Relaxed point defects in SiZn4Te6 (C222)

Each is one defect in a periodic cell, named by the atoms that it adds and removes. Nearby atoms may have rearranged, and its site needn't be the most stable one. Unless it was free, the lattice is the bulk crystal's, which may come from another functional.

One interstitial H atom (HSi5Te30Zn20, charge +1), loosely relaxed in r2SCAN+rVV10:
56
Lattice="3.0393 -8.6391 6.0902 -3.0393 -8.6391 -6.0902 12.1572 0 -6.0902" pbc="T T T"
Zn 9.116 -11.425 -9.132
Zn 9.053 -5.803 -8.952
Te 10.665 -9.897 -7.654
Te 4.57 -9.919 -7.647
Te 7.522 -7.426 -7.645
Te 10.681 -4.298 -7.629
Zn 9.106 -14.456 -6.087
Zn 6.085 -11.466 -6.1
Si 3.028 -8.603 -6.144
Si 9.115 -8.646 -6.087
Zn 6.059 -5.814 -6.114
Zn 9.1 -2.832 -6.096
Te -1.551 -7.231 -4.696
Te 7.63 -16.006 -4.551
Te 4.528 -12.925 -4.559
Te 1.46 -9.921 -4.607
Te 4.581 -7.383 -4.569
Te 1.552 -4.302 -4.556
Te 7.596 -4.335 -4.554
Te 10.603 -1.272 -4.552
Te 10.681 -12.987 -4.543
Te 7.578 -9.928 -4.547
Te 10.67 -7.378 -4.547
H -0.303 -8.443 -4.374
Zn 6.077 -14.46 -3.096
Zn 9.148 -11.425 -3.052
Zn 3.042 -5.871 -3.057
Zn 9.118 -5.862 -3.053
Zn 6.072 -2.784 -3.088
Zn 3.047 -11.388 -3.024
Te 4.511 -16.005 -1.624
Te 7.604 -12.956 -1.59
Te 1.504 -12.926 -1.588
Te 4.602 -9.875 -1.569
Te 10.688 -9.899 -1.559
Te 1.479 -7.374 -1.569
Te 7.561 -7.372 -1.567
Te 13.652 -7.359 -1.562
Te 4.564 -4.326 -1.595
Te 10.639 -4.322 -1.567
Te 1.576 -1.293 -1.599
Zn 3.149 -14.348 -0.125
Zn 0.003 -11.446 -0.009
Zn 6.102 -11.448 -0.043
Si 3.039 -8.634 -0.016
Si 9.121 -8.634 -0.022
Zn 0.007 -5.844 0.006
Zn 6.078 -5.812 -0.03
Zn 3.017 -2.888 -0.045
Te 1.478 -9.888 1.534
Te 7.565 -9.901 1.521
Te 4.602 -7.369 1.526
Te 1.513 -4.328 1.554
Zn 3.03 -11.421 2.986
Zn 3.059 -5.862 3.015
Si 2.997 -8.738 5.997

One interstitial H atom (HSi5Te30Zn20, charge -1), loosely relaxed in r2SCAN+rVV10:
56
Lattice="3.0393 -8.6391 6.0902 -3.0393 -8.6391 -6.0902 12.1572 0 -6.0902" pbc="T T T"
Zn 9.241 -5.959 -9.21
Zn 9.145 -11.361 -9.132
Te 7.604 -12.878 -7.624
Te 4.606 -9.876 -7.622
Te 10.707 -9.859 -7.622
Te 7.596 -7.348 -7.631
Te 10.662 -4.363 -7.645
Zn 6.097 -11.41 -6.059
Si 3.032 -8.614 -6.091
Si 9.144 -8.601 -6.077
Zn 6.093 -5.837 -6.079
Zn 9.14 -14.337 -6.041
Zn 9.152 -2.9 -6.007
Te -1.677 -7.515 -4.743
Te 1.537 -4.417 -4.576
Te 7.656 -15.947 -4.517
Te 4.578 -12.9 -4.5
Te 10.694 -12.917 -4.465
Te 1.482 -9.852 -4.526
Te 7.611 -9.876 -4.512
Te 4.616 -7.392 -4.533
Te 10.717 -7.387 -4.497
Te 7.594 -4.383 -4.487
Te 10.528 -1.288 -4.466
Zn 6.096 -14.455 -3.011
Zn 9.172 -11.375 -2.998
Zn 3.049 -11.345 -3.016
Zn 3.071 -5.869 -3.031
Zn 9.178 -5.859 -2.994
Zn 6.115 -2.786 -3.023
Te 13.506 -7.132 -1.666
Te 1.647 -1.275 -1.635
Te 4.534 -15.98 -1.548
Te 1.563 -12.898 -1.525
Te 7.637 -12.933 -1.531
Te 4.637 -9.874 -1.495
Te 10.722 -9.905 -1.467
Te 1.527 -7.37 -1.501
Te 7.604 -7.35 -1.496
Te 4.576 -4.304 -1.536
H 13.879 -9.981 -1.336
Si 14.726 -9.058 -0.478
Zn 6.087 -11.487 0.037
Zn 0.022 -11.421 0.033
Si 9.154 -8.63 0.048
Zn 0.021 -5.811 0.032
Zn 6.106 -5.778 0.033
Zn 3.05 -2.766 -0.005
Zn 2.928 -14.563 0.068
Si 3.08 -8.617 0.06
Te 1.536 -4.248 1.538
Te 1.564 -9.925 1.604
Te 7.589 -9.915 1.577
Te 4.621 -7.307 1.595
Zn 3.158 -11.504 3.061
Zn 3.067 -5.742 3.059

One interstitial H atom (HSi5Te30Zn20, atomic moments summing to 0.6 μB), loosely relaxed in r2SCAN+rVV10:
56
Lattice="3.0393 -8.6391 6.0902 -3.0393 -8.6391 -6.0902 12.1572 0 -6.0902" pbc="T T T"
Zn 9.161 -11.383 -9.117
Zn 9.234 -5.893 -9.137
Te 10.712 -9.831 -7.655
Te 7.625 -12.9 -7.61
Te 4.597 -9.887 -7.613
Te 7.601 -7.356 -7.636
Te 10.676 -4.352 -7.612
Zn 6.104 -11.411 -6.055
Si 3.018 -8.614 -6.098
Si 9.149 -8.601 -6.073
Zn 6.078 -5.852 -6.091
Zn 9.076 -2.94 -5.995
Zn 9.091 -14.335 -5.948
Te -1.636 -7.374 -4.715
Te 1.599 -4.373 -4.579
Te 7.645 -15.956 -4.468
Te 4.567 -12.875 -4.501
Te 10.717 -12.882 -4.466
Te 7.621 -9.876 -4.513
Te 1.435 -9.839 -4.54
Te 4.606 -7.403 -4.545
Te 10.721 -7.385 -4.495
Te 7.565 -4.411 -4.466
Te 10.546 -1.31 -4.498
Zn 6.067 -14.437 -3.007
Zn 9.185 -11.36 -2.993
Zn 3.045 -11.31 -3.017
Zn 3.088 -5.875 -3.029
Zn 9.184 -5.864 -2.989
Zn 6.105 -2.786 -3.014
Te 4.515 -15.981 -1.555
Te 1.589 -1.292 -1.599
Te 1.579 -12.883 -1.534
Te 7.647 -12.932 -1.547
H 13.657 -10.104 -1.543
Te 4.65 -9.854 -1.521
Te 1.536 -7.359 -1.505
Te 7.609 -7.342 -1.488
Te 4.572 -4.308 -1.531
Te 10.715 -9.88 -1.447
Te 13.736 -7.083 -1.429
Si 14.553 -9.324 -0.633
Zn 6.129 -11.451 0.001
Zn 0.038 -11.402 0.008
Si 3.096 -8.613 0.041
Zn 0.027 -5.823 0.039
Zn 6.118 -5.762 0.035
Zn 3.039 -2.818 0.007
Zn 3.02 -14.478 0.062
Si 9.147 -8.61 0.068
Te 1.559 -9.893 1.586
Te 7.594 -9.909 1.585
Te 4.657 -7.335 1.583
Te 1.538 -4.287 1.568
Zn 3.133 -11.523 3.002
Zn 3.144 -5.758 3.013
